Relaxed crystal structures

AlPO4 (Cc), relaxed in r2SCAN:
{"group": "Cc", "cell": {"a": 5.029, "b": 8.873, "c": 8.384, "beta": 89.98}, "sites": [["Al", "4a", 0, 0.3358, 0], ["P", "4a", 0, 0.3351, 0.3745], ["O", "4a", 0.0865, 0.343, 0.2003], ["O", "4a", 0.8986, 0.5114, 0.9305], ["O", "4a", 0.2769, 0.2803, 0.8911], ["O", "4a", 0.7383, 0.21, 0.9767]]}

AlPO4 (P3121), relaxed in r2SCAN:
{"group": "P3_121", "cell": {"a": 8.078, "c": 5.03}, "sites": [["Al", "3a", 0.3857, 0, "1/3"], ["P", "3b", 0.6162, 0, "5/6"], ["O", "6c", 0.357, 0.192, 0.4127], ["O", "6c", 0.4745, 0.9335, 0.6024]]}

AlPO4 (P31), relaxed in r2SCAN:
{"group": "P3_1", "cell": {"a": 8.038, "c": 4.982}, "sites": [["Al", "3a", 0.0041, 0.3884, 0], ["P", "3a", 0.3863, 0.3824, 0.8344], ["O", "3a", 0.0628, 0.5677, 0.2384], ["O", "3a", 0.1596, 0.7971, 0.619], ["O", "3a", 0.3568, 0.1831, 0.7824], ["O", "3a", 0.5126, 0.0644, 0.3667]]}
